Relaxed surfaces of KTaO3 (Pm-3m)

Miller indices refer to the conventional cell with roughly a = 4.0 Å. A slab's termination, or an adsorbate's site, needn't be the most stable one. Unless it was free, the lattice is the bulk crystal's, which may come from another functional.

A (100) slab with N added as an adsorbate (4 K, 1 N, 12 O and 4 Ta atoms, net moment 1 μB), relaxed in RPBE with the first 12 atoms held:
21
Lattice="5.735 0 0 0 5.735 0 0 0 23.6705" pbc="T T F"
K 0 0 6.213
O 2.868 0 6.292
Ta 2.868 0 8.079
O 1.395 1.442 8.334
O 4.34 1.442 8.334
O 1.395 4.293 8.334
O 4.34 4.293 8.334
Ta 0 2.868 8.692
O 0 2.868 10.515
K 0 0 10.607
K 2.868 2.868 10.564
O 2.868 0 10.655
Ta 3.046 5.704 12.526
O 4.329 1.397 12.705
O 1.478 4.129 12.775
O 4.279 4.263 12.812
O 1.371 1.282 12.994
Ta 5.719 2.965 13.115
N 1.994 0.789 14.16
O 5.64 2.98 14.898
K 2.76 3.228 15.301

A (100) slab with N added as an adsorbate (4 K, 1 N, 12 O and 4 Ta atoms, net moment 1 μB), relaxed in RPBE with the first 12 atoms held:
21
Lattice="5.735 0 0 0 5.735 0 0 0 23.6705" pbc="T T F"
K 0 0 6.213
O 2.868 0 6.292
Ta 2.868 0 8.079
O 1.395 1.442 8.334
O 4.34 1.442 8.334
O 1.395 4.293 8.334
O 4.34 4.293 8.334
Ta 0 2.868 8.692
O 0 2.868 10.515
K 0 0 10.607
K 2.868 2.868 10.564
O 2.868 0 10.655
Ta 2.887 5.719 12.472
O 4.201 1.43 12.749
O 1.42 1.52 12.849
O 4.258 4.293 12.837
O 1.462 4.384 12.785
Ta 0.01 2.841 13.075
O 5.342 2.175 14.988
K 2.889 3.073 15.049
N 0.273 3.366 15.041

A (100) slab (4 K, 12 O and 4 Ta atoms), relaxed in RPBE with the first 12 atoms held:
20
Lattice="5.735 0 0 0 5.735 0 0 0 23.6705" pbc="T T F"
K 0 0 6.213
O 2.868 0 6.292
Ta 2.868 0 8.079
O 1.395 1.442 8.334
O 4.34 1.442 8.334
O 1.395 4.293 8.334
O 4.34 4.293 8.334
Ta 0 2.868 8.692
O 0 2.868 10.515
K 0 0 10.607
K 2.868 2.868 10.564
O 2.868 0 10.655
Ta 2.872 0.006 12.479
O 1.47 1.395 12.837
O 4.261 1.393 12.839
O 1.471 4.278 12.841
O 4.26 4.279 12.841
Ta 0.007 2.881 13.095
O 0.004 2.856 14.882
K 2.874 2.847 14.957
